Relaxed structures from a DFT study of gaseous SiMe(OSiH3); name: methyl(siloxo)silicon

They can include metastable forms and fragments. An ion may have rearranged or come apart. Learned potentials proposed many of the starting structures.

The neutral form of SiMe(OSiH3) (1 C, 6 H, 1 O and 2 Si atoms, singlet), relaxed in ωB97X-D3(BJ):
10
pbc="F F F"
Si -0.679 -0.419 -1.033
C -0.554 1.36 -1.655
H -1.05 1.506 -2.618
H 0.501 1.644 -1.753
H -1 2.04 -0.92
Si 0.563 -1.252 1.62
O 0.156 -0.235 0.387
H 2.039 -1.296 1.735
H 0.042 -2.616 1.357
H -0.018 -0.732 2.88

The cation of SiMe(OSiH3) (1 C, 6 H, 1 O and 2 Si atoms, charge +1, doublet), relaxed in ωB97X-D3(BJ):
10
pbc="F F F"
Si -0.637 -0.264 -1.032
C -0.562 1.464 -1.715
H -1.072 1.536 -2.675
H 0.5 1.716 -1.813
H -1.03 2.116 -0.969
Si 0.597 -1.373 1.737
O 0.052 -0.521 0.342
H 2.06 -1.227 1.707
H 0.141 -2.761 1.555
H -0.05 -0.686 2.863

The anion of SiMe(OSiH3) (1 C, 6 H, 1 O and 2 Si atoms, charge -1, doublet), relaxed in ωB97X-D3(BJ):
10
pbc="F F F"
Si -0.563 -0.134 -1.218
C -0.827 1.78 -1.005
H -1.521 2.153 -1.769
H 0.12 2.324 -1.11
H -1.244 2.021 -0.018
Si 0.788 -1.618 1.001
O 0.591 -0.289 0.118
H 2.059 -1.514 1.789
H 0.896 -2.879 0.206
H -0.298 -1.844 2.004
